Relaxed structures from a DFT study of O on N's site next to a vacancy of Si in Si2N2O (Cmc21)

They can include metastable forms, forms that only their symmetry keeps from distorting, and reference structures, such as a clean host or a free molecule. Many lattices were held, and may come from another functional. Learned potentials proposed many of the starting structures, and made any amorphous part.

A supercell with the defect (31 N, 17 O and 31 Si atoms, charge -3), relaxed in r2SCAN:
79
Lattice="8.8847 5.501 0 4.4423 -8.2515 4.8559 4.4423 2.7505 -9.7118" pbc="T T T"
Si 7.28 -0.808 -7.272
Si 11.753 1.935 -7.274
Si 6.004 1.97 -7.274
Si 10.427 4.679 -7.336
O 4.441 1.451 -7.106
O 8.874 4.338 -7.066
N 6.246 3.461 -6.704
N 6.93 0.688 -6.512
N 10.808 0.692 -6.524
N 11.37 3.449 -6.529
N 15.238 3.444 -6.524
N 10.816 6.174 -6.547
Si 11.749 -1.933 -4.866
Si 11.722 3.587 -4.851
Si 10.389 6.331 -4.884
Si 6.011 -1.931 -4.836
Si 7.277 0.823 -4.826
Si 10.429 0.824 -4.848
Si 16.215 0.826 -4.848
O 13.323 -1.573 -4.68
O 8.903 -4.356 -4.592
O 8.86 1.166 -4.597
O 13.305 3.889 -4.592
N 6.392 -3.447 -4.075
N 11.428 -3.43 -4.129
N 6.951 -0.711 -4.107
N 10.842 -0.672 -4.11
N 15.811 -0.698 -4.128
O 6.376 1.959 -4.148
N 11.383 2.058 -4.103
N 10.76 4.811 -4.094
Si 5.453 2.781 -3.119
Si 6.068 -3.604 -2.387
Si 11.686 -3.634 -2.388
Si 10.463 -0.872 -2.432
Si 16.228 -0.866 -2.447
Si 7.348 -0.794 -2.403
Si 11.778 1.883 -2.43
Si 10.452 4.656 -2.391
O 8.914 -1.305 -2.29
O 4.426 1.751 -2.332
O 13.36 1.53 -2.181
O 8.911 4.336 -2.002
N 6.278 3.591 -1.821
N 6.405 -2.088 -1.667
N 11.43 -2.053 -1.698
N 7.099 0.638 -1.667
N 10.796 0.674 -1.679
N 11.441 3.41 -1.701
N 7.057 -4.832 -1.63
N 1.974 0.658 -1.643
Si 7.33 0.82 -0.072
Si 6.003 3.559 -0.115
Si 2.882 -1.953 -0.009
Si 11.756 -1.982 0.002
Si 6.045 -1.915 -0.003
Si 10.434 0.809 0.012
Si 7.385 -4.721 0.093
O 13.312 -1.433 0.14
Si 1.601 0.803 0.058
O 4.458 -1.626 0.246
O 8.892 1.175 0.358
N 1.921 -0.758 0.707
N 10.799 -0.698 0.746
N 11.406 2.039 0.746
N 6.384 2.077 0.703
N 6.861 -6.218 0.762
O 8.87 -4.57 0.771
N 6.41 -3.436 0.753
N 11.59 -3.408 0.772
N 6.937 -0.678 0.785
Si 7.255 -6.333 2.426
Si 5.995 -3.565 2.421
Si 11.825 -3.495 2.371
Si 10.462 -0.829 2.421
O 4.422 -3.89 2.66
O 8.882 -1.159 2.714
N 6.871 -4.822 3.185
N 11.439 -1.996 3.201

A supercell with the defect (31 N, 17 O and 31 Si atoms, charge -3), relaxed in HSE06:
79
Lattice="8.8847 5.501 0 4.4423 -8.2515 4.8559 4.4423 2.7505 -9.7118" pbc="T T T"
Si 7.279 -0.806 -7.271
Si 11.752 1.937 -7.271
Si 6.008 1.97 -7.277
Si 10.432 4.681 -7.334
O 4.442 1.467 -7.118
O 8.876 4.36 -7.079
N 6.262 3.457 -6.709
N 6.919 0.684 -6.508
N 10.819 0.689 -6.518
N 11.36 3.445 -6.524
N 15.249 3.441 -6.52
N 10.83 6.17 -6.54
Si 11.748 -1.932 -4.866
Si 10.393 6.326 -4.882
Si 6.014 -1.934 -4.834
Si 7.273 0.82 -4.824
Si 10.43 0.823 -4.846
Si 16.214 0.823 -4.845
Si 11.722 3.584 -4.85
O 13.324 -1.591 -4.686
O 8.903 -4.373 -4.597
O 8.859 1.146 -4.605
O 13.306 3.87 -4.602
N 6.403 -3.445 -4.07
N 11.418 -3.424 -4.128
N 6.939 -0.709 -4.102
N 10.854 -0.668 -4.106
N 15.8 -0.696 -4.123
O 6.386 1.962 -4.142
N 11.371 2.062 -4.099
N 10.773 4.814 -4.089
Si 5.456 2.787 -3.123
Si 6.07 -3.604 -2.386
Si 11.688 -3.629 -2.393
Si 10.466 -0.869 -2.431
Si 16.227 -0.864 -2.446
Si 7.345 -0.794 -2.401
Si 11.776 1.886 -2.429
Si 10.455 4.66 -2.389
O 8.915 -1.285 -2.3
O 4.423 1.762 -2.341
O 13.36 1.545 -2.193
O 8.91 4.355 -2.017
N 6.281 3.588 -1.818
N 6.417 -2.095 -1.662
N 11.419 -2.056 -1.694
N 7.081 0.629 -1.659
N 10.806 0.672 -1.675
N 11.431 3.407 -1.698
N 7.047 -4.836 -1.624
N 1.983 0.658 -1.638
Si 7.328 0.815 -0.069
Si 6.005 3.556 -0.113
Si 2.882 -1.955 -0.01
Si 11.75 -1.986 0.005
Si 6.047 -1.916 -0.003
Si 10.438 0.808 0.013
Si 7.379 -4.722 0.096
O 13.312 -1.463 0.135
Si 1.604 0.802 0.059
O 4.459 -1.641 0.234
O 8.893 1.156 0.348
N 1.931 -0.755 0.708
N 6.398 2.08 0.709
N 6.847 -6.213 0.767
O 8.865 -4.581 0.765
N 6.417 -3.432 0.758
N 11.558 -3.404 0.782
N 6.927 -0.676 0.792
N 10.814 -0.692 0.75
N 11.396 2.043 0.751
Si 7.255 -6.329 2.428
Si 5.997 -3.562 2.422
Si 11.817 -3.491 2.375
Si 10.465 -0.827 2.422
O 4.422 -3.873 2.651
O 8.883 -1.143 2.703
N 6.864 -4.822 3.188
N 11.429 -1.998 3.208

A supercell with the defect (31 N, 17 O and 31 Si atoms, charge -3), relaxed in PBEsol:
79
Lattice="8.8847 5.501 0 4.4423 -8.2515 4.8559 4.4423 2.7505 -9.7118" pbc="T T T"
Si 7.286 -0.814 -7.277
Si 11.757 1.933 -7.276
Si 5.994 1.964 -7.275
Si 10.417 4.672 -7.334
O 4.44 1.407 -7.085
O 8.869 4.295 -7.038
N 6.198 3.473 -6.712
N 10.791 6.179 -6.552
N 6.95 0.693 -6.523
N 10.794 0.696 -6.533
N 15.222 3.447 -6.533
N 11.385 3.453 -6.534
Si 11.76 -1.927 -4.866
Si 10.428 0.828 -4.851
Si 11.729 3.592 -4.851
Si 10.379 6.333 -4.882
Si 6.01 -1.927 -4.839
Si 7.286 0.827 -4.831
Si 16.225 0.831 -4.85
O 13.33 -1.532 -4.662
O 8.909 -4.319 -4.58
O 8.865 1.196 -4.577
O 13.309 3.919 -4.572
O 6.368 1.97 -4.178
N 6.381 -3.449 -4.083
N 11.457 -3.434 -4.131
N 6.971 -0.714 -4.117
N 10.829 -0.676 -4.116
N 15.831 -0.699 -4.132
N 11.402 2.055 -4.111
N 10.75 4.809 -4.097
Si 5.464 2.792 -3.123
Si 6.068 -3.609 -2.389
Si 11.684 -3.642 -2.385
Si 10.46 -0.877 -2.433
Si 16.232 -0.872 -2.445
Si 7.35 -0.789 -2.405
Si 11.785 1.875 -2.432
Si 10.457 4.654 -2.39
O 8.911 -1.331 -2.269
O 4.449 1.739 -2.329
O 13.364 1.497 -2.166
O 8.916 4.319 -1.988
N 6.285 3.59 -1.815
N 6.39 -2.081 -1.677
N 11.448 -2.052 -1.704
N 7.099 0.662 -1.688
N 10.783 0.675 -1.687
N 11.46 3.41 -1.709
N 7.074 -4.829 -1.636
N 1.979 0.659 -1.641
Si 7.33 0.829 -0.081
Si 6.006 3.566 -0.11
Si 2.887 -1.953 -0.011
Si 11.749 -1.992 0.005
Si 6.043 -1.908 -0.007
Si 10.427 0.81 0.008
Si 7.393 -4.716 0.088
Si 1.606 0.807 0.065
O 13.302 -1.42 0.177
O 4.458 -1.597 0.268
O 8.888 1.205 0.369
N 6.403 -3.436 0.742
N 1.903 -0.767 0.702
N 10.777 -0.709 0.735
N 11.421 2.03 0.737
N 6.367 2.074 0.701
N 6.874 -6.22 0.754
O 8.874 -4.543 0.781
N 11.576 -3.439 0.76
N 6.952 -0.675 0.775
Si 7.273 -6.335 2.424
Si 5.995 -3.57 2.416
Si 11.834 -3.499 2.368
Si 10.457 -0.835 2.419
O 4.424 -3.925 2.672
O 8.882 -1.19 2.735
N 6.89 -4.819 3.179
N 11.458 -1.992 3.192

A supercell with the defect (31 N, 17 O and 31 Si atoms, charge -3), relaxed in RPBE:
79
Lattice="8.8847 5.501 0 4.4423 -8.2515 4.8559 4.4423 2.7505 -9.7118" pbc="T T T"
Si 7.291 -0.82 -7.277
Si 11.764 1.924 -7.277
Si 5.987 1.96 -7.274
Si 10.409 4.661 -7.338
O 4.439 1.367 -7.061
O 8.869 4.236 -7.021
N 6.164 3.481 -6.722
N 10.763 6.183 -6.564
N 6.976 0.7 -6.53
N 10.77 0.7 -6.541
N 11.411 3.458 -6.544
N 15.197 3.452 -6.541
Si 11.766 -1.921 -4.865
Si 10.425 0.837 -4.85
Si 16.233 0.841 -4.855
Si 11.735 3.603 -4.854
Si 10.368 6.343 -4.885
Si 6.006 -1.917 -4.839
Si 7.297 0.834 -4.83
O 13.332 -1.484 -4.653
O 8.912 -4.267 -4.573
O 8.868 1.247 -4.56
O 13.31 3.972 -4.555
O 6.347 1.966 -4.192
N 6.359 -3.453 -4.092
N 11.487 -3.441 -4.139
N 7 -0.719 -4.125
N 10.804 -0.682 -4.122
N 15.857 -0.701 -4.139
N 11.428 2.051 -4.12
N 10.726 4.806 -4.107
Si 5.452 2.782 -3.12
Si 11.687 -3.656 -2.382
Si 6.063 -3.616 -2.391
Si 10.455 -0.89 -2.431
Si 16.237 -0.879 -2.444
Si 7.361 -0.8 -2.404
Si 11.791 1.865 -2.433
Si 10.453 4.642 -2.393
O 4.452 1.708 -2.323
O 8.914 -1.385 -2.248
O 13.365 1.45 -2.152
O 8.918 4.268 -1.976
N 6.278 3.595 -1.823
N 6.365 -2.076 -1.686
N 11.474 -2.052 -1.712
N 7.136 0.665 -1.7
N 10.763 0.676 -1.694
N 11.485 3.412 -1.717
N 7.095 -4.824 -1.644
N 1.961 0.658 -1.647
Si 7.339 0.837 -0.087
Si 6.004 3.577 -0.112
Si 11.76 -1.981 0.003
Si 2.892 -1.945 -0.012
Si 6.038 -1.901 -0.008
Si 10.421 0.819 0.006
Si 7.398 -4.711 0.086
Si 1.604 0.814 0.066
O 13.302 -1.359 0.188
O 4.458 -1.547 0.285
O 8.89 1.256 0.38
N 6.895 -6.227 0.745
N 6.383 -3.44 0.735
N 11.627 -3.442 0.742
N 1.878 -0.773 0.695
N 10.748 -0.716 0.727
N 11.446 2.024 0.729
N 6.341 2.068 0.688
O 8.879 -4.515 0.791
N 6.978 -0.68 0.767
Si 7.273 -6.344 2.422
Si 5.988 -3.578 2.417
Si 11.847 -3.508 2.358
Si 10.452 -0.844 2.418
O 4.423 -3.973 2.69
O 8.882 -1.238 2.752
N 6.906 -4.818 3.175
N 11.483 -1.988 3.179
